Relaxed surfaces of KLaNa2Pd6B2 (P6/mmm)

Miller indices refer to the conventional cell with roughly a = 5.7 Å, c = 8.0 Å. A slab's termination, or an adsorbate's site, needn't be the most stable one. Unless it was free, the lattice is the bulk crystal's, which may come from another functional.

A (0001) slab (8 B, 4 K, 4 La, 8 Na and 24 Pd atoms), relaxed in r2SCAN:
48
Lattice="5.6692 0 0 0 9.8193 0 0 0 31.6867" pbc="T T F"
Na 2.835 1.606 7.948
K 2.835 5.505 8.096
Na 0 9.304 8.568
Pd 1.407 2.452 10.39
Pd 4.262 2.452 10.39
Pd 0 4.93 10.398
Pd 1.406 7.387 10.433
Pd 4.263 7.387 10.433
Pd 2.835 9.812 10.393
B 2.835 1.64 11.783
B 0 3.298 11.797
B 0 6.543 11.821
B 2.835 8.18 11.833
La 2.835 4.896 11.864
La 0 0.017 11.971
Pd 2.835 0.009 13.244
Pd 1.422 2.469 13.239
Pd 4.247 2.469 13.239
Pd 0 4.91 13.265
Pd 1.42 7.352 13.271
Pd 4.249 7.352 13.271
Na 2.835 1.642 15.841
Na 0 3.267 15.845
K 2.835 4.913 15.783
Na 2.835 8.188 15.834
Na 0 6.541 15.853
K 0 9.816 15.904
Pd 2.835 0 18.421
Pd 1.412 2.44 18.448
Pd 4.257 2.44 18.448
Pd 0 4.9 18.443
Pd 1.415 7.377 18.416
Pd 4.255 7.377 18.416
La 2.835 4.893 19.716
La 0 0.014 19.823
B 2.835 1.612 19.89
B 0 3.269 19.904
B 0 6.549 19.854
B 2.835 8.186 19.865
Pd 1.428 2.458 21.296
Pd 4.242 2.458 21.296
Pd 0 4.917 21.294
Pd 1.429 7.342 21.254
Pd 4.241 7.342 21.254
Pd 2.835 9.799 21.289
Na 2.835 5.425 23.119
K 0 9.224 23.591
Na 0 3.304 23.739

A (10-10) slab (6 B, 3 K, 3 La, 6 Na and 18 Pd atoms), relaxed in r2SCAN with the first 12 atoms held:
36
Lattice="5.6692 0 0 0 8.0233 0 0 0 28.7324" pbc="T T F"
Na 0 0 12.73
B 0 4.012 12.73
Pd 1.417 2.588 13.548
Pd 4.252 2.588 13.548
Pd 1.417 5.435 13.548
Pd 4.252 5.435 13.548
Na 2.835 0 14.366
B 2.835 4.012 14.366
K 0 0 16.003
Pd 2.835 2.588 16.003
La 0 4.012 16.003
Pd 2.835 5.435 16.003
Na 2.835 0 7.242
B 2.835 4.012 8.096
Pd 1.439 2.614 8.711
Pd 4.23 2.614 8.711
Pd 1.439 5.409 8.711
Pd 4.23 5.409 8.711
Na 0 0 9.059
B 0 4.012 9.452
K 2.835 0 10.872
Pd 0 2.578 11.113
La 2.835 4.012 11.092
Pd 0 5.445 11.113
B 2.835 4.012 17.623
Na 2.835 0 17.959
Pd 1.417 2.582 18.453
Pd 4.252 2.582 18.453
Pd 1.417 5.442 18.453
Pd 4.252 5.442 18.453
B 0 4.012 19.339
Na 0 0 19.603
La 2.835 4.012 20.687
Pd 0 2.631 20.895
Pd 0 5.392 20.895
K 2.835 0 21.984

A (10-11) slab (6 B, 3 K, 3 La, 6 Na and 18 Pd atoms), relaxed in r2SCAN with the first 15 atoms held:
36
Lattice="5.6692 0 0 2.8346 9.4063 0 0 0 27.5955" pbc="T T F"
Pd 5.669 2.073 11.4
Pd 4.252 7.77 12.008
Pd 7.086 7.77 12.008
B 5.669 0.005 12.053
K 2.835 4.281 12.751
B 5.669 8.557 13.449
Pd 1.417 0.792 13.494
Pd 4.252 0.792 13.494
Na 5.669 3.427 14.147
Pd 5.669 6.489 14.102
La 2.835 7.703 14.845
Na 2.835 2.573 15.543
Pd 5.669 8.917 15.588
Pd 4.252 5.207 16.196
Pd 7.086 5.207 16.196
K 5.67 7.351 7.473
Pd 1.423 0.961 7.926
Pd 4.246 0.961 7.926
B 2.834 2.463 8.152
B 5.669 1.74 9.281
Pd 1.438 3.349 9.38
Pd 4.23 3.349 9.38
Na 2.835 6.076 9.614
Pd 2.835 9.028 9.926
La 2.834 0.811 10.623
Na 5.669 5.298 11.123
B 5.669 6.868 16.254
K 5.669 1.514 16.951
B 2.835 5.927 17.666
Pd 4.252 7.617 17.739
Pd 7.086 7.617 17.739
Pd 2.834 3.829 18.184
Na 2.835 0.783 18.769
La 5.669 5.164 18.861
Pd 2.835 6.064 19.707
Na 2.835 8.813 20.266

A (20-21) slab (10 B, 5 K, 5 La, 10 Na and 30 Pd atoms), relaxed in r2SCAN with the first 24 atoms held:
60
Lattice="5.6692 0 0 2.8346 16.7809 0 0 0 26.9858" pbc="T T F"
La 5.669 11.508 11.341
Na 2.835 7.193 11.732
Pd 1.417 4.479 11.758
Pd 4.252 4.479 11.758
Pd 2.835 12.87 11.758
B 5.669 2.879 12.124
K 5.669 15.345 12.515
B 2.835 11.03 12.906
Pd 5.669 1.038 13.272
Na 5.669 6.715 13.297
Pd 4.252 9.429 13.272
Pd 7.086 9.429 13.272
La 2.835 2.4 13.689
Pd 5.669 3.761 14.105
Pd 4.252 12.151 14.105
Pd 7.086 12.151 14.105
Na 2.835 14.866 14.08
B 5.669 10.551 14.471
K 2.835 6.236 14.862
B 5.669 1.921 15.253
Pd 1.417 0.32 15.619
Pd 4.252 0.32 15.619
Pd 5.669 8.711 15.619
Na 5.669 14.387 15.645
K 2.834 12.868 6.575
Na 2.835 8.216 7.843
B 5.669 12.335 8.432
Pd 2.835 2.578 8.639
Pd 4.262 10.811 8.659
Pd 7.076 10.811 8.659
Na 5.67 16.307 8.838
La 5.669 3.744 9.17
Pd 2.834 5.225 9.442
Pd 4.271 13.51 9.427
Pd 7.067 13.51 9.427
B 2.835 11.949 9.77
K 5.669 7.854 9.945
B 2.835 3.4 10.515
Na 2.834 15.917 10.527
Pd 1.425 1.746 10.922
Pd 4.245 1.746 10.922
Pd 2.835 10.098 10.949
La 2.835 10.048 15.996
Pd 5.669 11.48 16.419
Pd 1.423 3.052 16.458
Pd 4.245 3.052 16.458
Na 5.669 5.648 16.835
B 2.834 1.395 16.866
K 2.835 13.687 17.431
B 5.669 9.619 17.596
Pd 1.442 8.057 17.896
Pd 4.227 8.057 17.896
Pd 5.669 16.353 17.931
La 5.669 1.043 18.206
Pd 2.834 2.224 18.736
Na 2.834 5.336 18.656
Pd 4.239 10.74 18.677
Pd 7.1 10.74 18.677
B 2.835 9.224 18.873
Na 5.669 13.292 19.607

A (30-31) slab (14 B, 7 K, 7 La, 14 Na and 42 Pd atoms), relaxed in r2SCAN with the first 32 atoms held:
84
Lattice="5.6692 0 0 2.8346 24.5656 0 0 0 27.1492" pbc="T T F"
Pd 4.252 17.768 11.544
Pd 7.086 17.768 11.544
K 2.835 6.88 11.829
Na 5.669 15.069 11.829
Na 2.835 23.257 11.829
Pd 4.252 20.558 12.113
Pd 7.086 20.558 12.113
Pd 5.669 9.416 12.346
B 5.669 2.622 12.631
La 2.835 10.811 12.631
B 5.669 18.999 12.631
Pd 5.669 12.206 12.915
Pd 1.417 1.064 13.148
Pd 4.252 1.064 13.148
Na 5.669 6.553 13.432
K 2.835 14.742 13.432
Na 5.669 22.93 13.432
Pd 1.417 3.854 13.717
Pd 4.252 3.854 13.717
Pd 5.669 17.278 13.95
B 2.835 2.295 14.234
B 5.669 10.484 14.234
La 2.835 18.672 14.234
Pd 5.669 20.067 14.519
Pd 1.417 8.926 14.751
Pd 4.252 8.926 14.751
Na 2.835 6.226 15.036
Na 5.669 14.415 15.036
K 2.835 22.603 15.036
Pd 1.417 11.715 15.32
Pd 4.252 11.715 15.32
Pd 2.835 0.573 15.553
K 5.669 11.803 7.763
Na 2.835 24.007 7.813
B 2.835 3.566 8.134
Na 2.835 7.522 8.205
Pd 1.429 2.073 8.461
Pd 4.24 2.073 8.461
Pd 1.44 4.811 9.003
Pd 4.229 4.811 9.003
Pd 2.834 18.387 9.187
B 5.669 3.283 9.443
La 5.669 19.613 9.61
B 2.835 11.415 9.663
Pd 2.834 21.096 9.744
Na 2.835 15.388 9.772
Na 5.669 7.273 9.905
Pd 1.443 9.904 9.986
Pd 4.226 9.904 9.986
K 5.669 23.814 9.991
Pd 4.228 12.662 10.572
Pd 7.111 12.662 10.572
Pd 5.669 1.523 10.777
B 5.669 11.127 11.005
B 2.834 19.372 10.977
La 2.835 2.99 11.067
Pd 5.669 4.353 11.345
La 5.669 1.93 15.803
B 5.669 18.36 15.824
B 2.835 10.133 15.902
Pd 2.835 3.406 16.084
Pd 4.264 16.787 16.362
Pd 7.074 16.787 16.362
K 5.669 5.659 16.861
Na 2.834 14.037 16.87
Pd 4.242 19.621 16.902
Pd 7.096 19.621 16.902
Pd 2.835 8.403 17.117
Na 5.669 22.23 17.063
La 5.669 9.794 17.235
B 2.835 1.674 17.439
B 2.834 18.009 17.466
Pd 2.834 11.156 17.69
Pd 1.394 0.15 17.888
Pd 4.276 0.15 17.888
Pd 1.405 2.892 18.408
Pd 4.264 2.892 18.408
B 5.669 1.404 18.747
Pd 2.834 16.368 18.74
La 5.669 17.888 18.844
Na 2.835 22.128 18.923
K 5.669 13.67 18.973
Na 2.835 5.529 19.073
Pd 2.834 19.059 19.247

A (11-22) slab (10 B, 5 K, 5 La, 10 Na and 30 Pd atoms), relaxed in r2SCAN:
60
Lattice="9.8241 0 0 0 9.8193 0 0 0 26.5429" pbc="T T F"
K 7.017 0 7.483
Pd 0.54 0 7.997
Na 6.774 3.328 8.283
Na 6.774 6.491 8.283
Pd 3.465 2.608 8.45
Pd 3.465 7.211 8.45
B 1.667 1.614 8.753
La 1.676 4.91 8.77
B 1.667 8.205 8.753
Pd 9.559 2.466 9.024
Pd 9.559 7.354 9.024
Pd 2.841 0 9.479
Pd 8.699 4.91 10.128
Na 5.076 1.581 10.713
Pd 1.999 2.451 10.723
Pd 1.999 7.369 10.723
Na 5.076 8.239 10.713
La 9.754 0 10.9
K 5.02 4.91 10.937
B 0.025 3.279 10.997
B 0.025 6.54 10.997
Pd 7.85 2.479 11.289
Pd 7.85 7.34 11.289
Pd 1.166 4.91 11.829
Pd 7.039 0 12.455
Pd 0.35 2.443 12.971
Pd 0.35 7.377 12.971
K 3.281 0 13.271
B 8.193 1.648 13.271
Na 3.281 3.255 13.271
La 8.193 4.91 13.271
Na 3.281 6.565 13.271
B 8.193 8.171 13.271
Pd 6.212 2.443 13.572
Pd 6.212 7.377 13.572
Pd 9.347 0 14.088
Pd 5.396 4.91 14.714
Pd 8.536 2.479 15.254
Pd 8.536 7.34 15.254
B 6.538 3.279 15.546
B 6.538 6.54 15.546
La 6.632 0 15.643
K 1.543 4.91 15.606
Na 1.486 1.581 15.83
Pd 4.564 2.451 15.82
Pd 4.564 7.369 15.82
Na 1.486 8.239 15.83
Pd 7.687 4.91 16.415
Pd 3.721 0 17.064
Pd 6.828 2.466 17.519
Pd 6.828 7.354 17.519
B 4.896 1.614 17.79
La 4.886 4.91 17.773
B 4.896 8.205 17.79
Pd 3.097 2.608 18.093
Pd 3.097 7.211 18.093
Na 9.612 3.328 18.26
Na 9.612 6.491 18.26
Pd 6.023 0 18.546
K 9.37 0 19.06

A (10-12) slab (8 B, 4 K, 4 La, 8 Na and 24 Pd atoms), relaxed in r2SCAN:
48
Lattice="5.6692 0 0 0 12.6804 0 0 0 27.1641" pbc="T T F"
Na 0 0.009 6.752
Pd 2.835 1.77 7.964
B 2.835 3.805 8.18
K 2.835 9.675 8.197
Pd 1.383 5.174 8.635
Pd 4.286 5.174 8.635
La 0 2.707 9.134
Pd 1.402 12.46 9.364
Pd 4.267 12.46 9.364
Na 0 7.806 9.636
B 2.835 1.24 10.021
Pd 2.835 3.423 10.267
Na 2.835 6.543 10.801
Pd 0 10.506 10.891
B 0 12.658 10.996
Pd 1.425 1.461 11.659
Pd 4.244 1.461 11.659
La 2.835 11.325 11.974
K 0 5.293 12.053
Pd 1.413 8.628 12.463
Pd 4.256 8.628 12.463
Na 2.835 3.82 13.118
B 0 10.145 13.061
Pd 0 12.272 13.157
Na 0 2.532 14.047
Pd 2.835 6.76 14.007
B 2.835 8.887 14.103
Pd 1.422 10.403 14.701
Pd 4.247 10.403 14.701
K 2.835 1.058 15.111
La 0 7.706 15.19
Pd 1.409 4.891 15.505
Pd 4.26 4.891 15.505
B 2.835 6.374 16.168
Pd 2.835 8.526 16.273
Na 0 12.488 16.363
Pd 0 2.928 16.897
B 0 5.111 17.143
Na 2.835 11.226 17.528
Pd 1.433 6.572 17.8
Pd 4.236 6.572 17.8
La 2.835 3.645 18.03
Pd 1.452 1.178 18.529
Pd 4.217 1.178 18.529
B 0 2.546 18.984
K 0 9.357 18.967
Pd 0 4.581 19.2
Na 2.835 6.342 20.412

A (30-32) slab (14 B, 7 K, 7 La, 14 Na and 42 Pd atoms), relaxed in r2SCAN:
84
Lattice="5.6692 0 0 0 25.9958 0 0 0 25.8072" pbc="T T F"
K 2.835 12.976 6.852
Na 2.835 8.261 7.594
Na 2.835 25.462 7.644
Pd 2.835 2.497 7.883
Pd 1.473 22.55 8.305
Pd 4.197 22.55 8.305
La 0 3.613 8.528
B 0 21.174 8.535
Pd 1.403 10.722 8.721
Pd 4.266 10.722 8.721
B 0 12.259 8.666
Pd 2.835 5.043 8.927
Na 0 16.174 9.33
Pd 0 19.294 9.366
Na 0 24.879 9.407
K 0 7.671 9.657
B 2.835 3.14 9.832
Pd 1.396 13.328 9.772
Pd 4.273 13.328 9.772
La 2.835 20.439 9.799
B 2.835 11.746 9.935
Pd 1.424 1.448 10.068
Pd 4.245 1.448 10.068
Pd 0 21.877 10.537
Pd 2.835 9.774 10.895
Na 2.835 15.631 11.06
Pd 1.411 4.093 11.173
Pd 4.258 4.093 11.173
K 2.835 24.152 11.185
Na 2.835 6.82 11.284
B 0 2.452 11.385
B 0 19.888 11.413
La 0 11.128 11.501
Pd 1.412 18.237 11.552
Pd 4.257 18.237 11.552
Pd 2.835 12.446 12.008
Pd 0 0.554 12.355
Pd 1.433 20.867 12.675
Pd 4.236 20.867 12.675
La 2.835 1.86 12.904
Na 0 6.147 12.87
B 2.835 10.49 12.939
K 0 14.858 12.904
B 2.835 19.226 12.869
Na 0 23.568 12.937
Pd 1.433 8.849 13.132
Pd 4.236 8.849 13.132
Pd 0 3.166 13.452
Pd 2.835 17.269 13.8
Pd 1.412 11.479 14.255
Pd 4.257 11.479 14.255
La 0 18.588 14.306
B 0 1.268 14.423
B 0 9.828 14.394
Na 2.835 22.896 14.523
K 2.835 5.564 14.622
Pd 1.411 25.623 14.634
Pd 4.258 25.623 14.634
Na 2.835 14.084 14.747
Pd 2.835 19.942 14.912
Pd 0 7.839 15.271
Pd 1.424 2.272 15.739
Pd 4.245 2.272 15.739
B 2.835 17.969 15.872
B 2.835 0.58 15.975
La 2.835 9.276 16.009
Pd 1.396 16.388 16.036
Pd 4.273 16.388 16.036
K 0 22.044 16.15
Na 0 4.837 16.401
Pd 0 10.422 16.441
Na 0 13.541 16.478
Pd 2.835 24.673 16.881
B 0 17.456 17.141
Pd 1.403 18.993 17.086
Pd 4.266 18.993 17.086
La 0 0.107 17.279
B 0 8.541 17.272
Pd 1.473 7.166 17.503
Pd 4.197 7.166 17.503
Pd 2.835 1.223 17.924
Na 2.835 4.254 18.163
Na 2.835 21.455 18.213
K 2.835 16.74 18.955

A (21-32) slab (14 B, 7 K, 7 La, 14 Na and 42 Pd atoms), relaxed in r2SCAN with the first 31 atoms held:
84
Lattice="9.8241 0 0 -3.2811 13.4969 0 0 0 27.7827" pbc="T T F"
K 6.543 6.353 11.786
La 4.902 13.102 11.786
Pd 1.976 3.209 12.031
Pd 5.247 9.958 12.031
B -0.005 2.384 12.347
Na -1.645 9.132 12.347
Pd 0.468 6.917 12.384
Pd 1.158 0.629 12.873
B 1.631 5.163 12.909
Na -0.01 11.911 12.909
Pd -0.349 4.337 13.226
Pd 2.922 11.085 13.226
K 4.907 1.193 13.47
La 3.267 7.941 13.47
Pd 3.611 4.798 13.715
Pd 6.883 11.546 13.715
Na 6.543 3.972 14.032
B 4.902 10.72 14.032
Pd 8.657 1.757 14.068
B 9.819 0.002 14.593
Na 8.179 6.751 14.593
Pd 6.065 8.966 14.557
Pd 1.286 5.925 14.91
Pd 4.558 12.673 14.91
La 1.631 2.781 15.154
K -0.01 9.53 15.154
Pd 5.247 6.386 15.399
Pd -1.305 13.134 15.399
B 3.267 5.56 15.716
Na 1.626 12.309 15.716
Pd 3.74 10.093 15.752
K 6.396 1.564 6.653
Na 1.651 0.652 7.386
Pd -0.506 2.631 7.975
Pd 1.349 12.799 8.317
Na 4.448 5.491 8.497
Pd 1.86 6.888 8.721
La 1.712 9.976 8.65
Pd 8.504 0.044 8.751
Na 6.33 8.536 8.888
B 3.298 12.73 9.092
Pd 7.076 3.813 9.161
B 8.137 2.037 9.548
Pd 4.41 10.965 9.536
Pd 6.221 1.147 9.917
Pd -0.378 7.983 9.909
K -1.878 11.53 9.851
La 0.014 4.738 10.024
Na 3.222 0.961 10.319
Pd 3.627 8.353 10.317
Pd 0.354 1.629 10.369
B 1.565 7.543 10.641
Pd 2.102 12.066 10.805
Na 4.805 3.582 11.031
Pd 2.766 5.792 11.181
B 3.274 10.28 11.253
Pd 7.86 2.775 11.578
Pd 1.284 9.494 11.577
Pd 4.463 3.809 16.163
B 4.871 8.321 16.239
Na 6.617 1.499 16.541
Pd 9.489 0.825 16.574
Pd 2.877 7.516 16.595
La 6.48 11.205 16.808
K 8.342 4.297 16.97
Pd 3.659 1.253 17.087
Pd 6.877 7.88 17.073
B 1.705 0.458 17.377
Pd 2.156 4.916 17.425
B 3.317 3.185 17.903
Pd -0.46 12.182 17.892
Na 0.086 7.058 18.037
Pd 1.388 2.381 18.2
Pd 4.568 9.047 18.225
Na 1.666 9.856 18.33
La 4.813 5.956 18.371
Pd -1.372 9.638 18.515
Pd 5.244 3.101 18.654
B 6.543 8.873 18.848
Pd -2.776 13.299 19.006
B -1.749 11.527 19.332
K 3.231 12.798 19.357
Pd 6.207 10.723 19.726
Na 8.77 2.283 19.866

A (31-40) slab (16 B, 8 K, 8 La, 16 Na and 48 Pd atoms), relaxed in r2SCAN with the first 40 atoms held:
96
Lattice="8.0233 0 0 0 20.4405 0 0 0 27.8952" pbc="T T F"
Pd 2.588 4.324 11.905
Pd 5.435 4.324 11.905
Pd 2.588 14.544 11.905
Pd 5.435 14.544 11.905
Na 0 18.868 12.132
B 4.012 18.868 12.132
K 0 7.076 12.586
La 4.012 7.076 12.586
Pd 2.588 17.296 12.586
Pd 5.435 17.296 12.586
Na 0 15.723 13.04
B 4.012 15.723 13.04
Pd 2.588 9.827 13.267
Pd 5.435 9.827 13.267
Pd 2.588 20.047 13.267
Pd 5.435 20.047 13.267
Na 0 3.931 13.494
B 4.012 3.931 13.494
Pd 2.588 2.359 13.948
Pd 5.435 2.359 13.948
K 0 12.579 13.948
La 4.012 12.579 13.948
Na 0 0.786 14.402
B 4.012 0.786 14.402
Pd 2.588 5.11 14.628
Pd 5.435 5.11 14.628
Pd 2.588 15.33 14.628
Pd 5.435 15.33 14.628
Na 0 9.434 14.855
B 4.012 9.434 14.855
Pd 2.588 7.862 15.309
Pd 5.435 7.862 15.309
K 0 18.082 15.309
La 4.012 18.082 15.309
Na 0 6.289 15.763
B 4.012 6.289 15.763
Pd 2.588 0.393 15.99
Pd 5.435 0.393 15.99
Pd 2.588 10.613 15.99
Pd 5.435 10.613 15.99
Na 0 2.592 7.536
Pd 2.636 18.37 7.995
Pd 5.388 18.37 7.995
Na 0 19.736 8.15
B 4.012 2.23 8.348
Pd 2.61 0.745 8.585
Pd 5.413 0.745 8.585
Na 0 7.98 8.933
B 4.012 19.579 8.957
Pd 2.616 3.471 9.246
Pd 5.408 3.471 9.246
K 0 16.626 9.511
B 4.012 7.793 9.681
Pd 2.612 6.291 9.941
Pd 5.411 6.291 9.941
Na 0 4.818 10.038
La 4.012 16.588 9.99
B 4.012 4.714 10.285
Na 0 13.225 10.461
Pd 2.615 9.003 10.597
Pd 5.409 9.003 10.597
Pd 2.56 19.211 10.572
Pd 5.464 19.211 10.572
K 0 1.543 10.955
B 4.012 13.321 11.011
La 4.012 1.562 11.242
Pd 2.625 11.81 11.28
Pd 5.398 11.81 11.28
Na 0 10.209 11.414
B 4.012 10.229 11.659
B 4.012 14.902 16.177
La 4.012 3.143 16.478
Na 0 14.862 16.518
Pd 2.572 13.331 16.646
Pd 5.451 13.331 16.646
B 4.012 11.767 17.181
K 0 3.414 17.268
Pd 2.63 5.909 17.3
Pd 5.394 5.909 17.3
Pd 2.568 16.05 17.32
Pd 5.455 16.05 17.32
Na 0 11.616 17.368
B 4.012 20.211 17.387
La 4.012 8.692 17.824
Na 0 20.399 17.878
Pd 2.625 18.789 17.962
Pd 5.399 18.789 17.962
B 4.012 17.231 18.507
Pd 2.629 11.375 18.686
Pd 5.395 11.375 18.686
K 0 8.249 18.765
Na 0 17.324 18.897
La 4.012 14.179 19.158
Pd 2.631 16.689 19.956
Pd 5.393 16.689 19.956
K 0 13.867 20.209
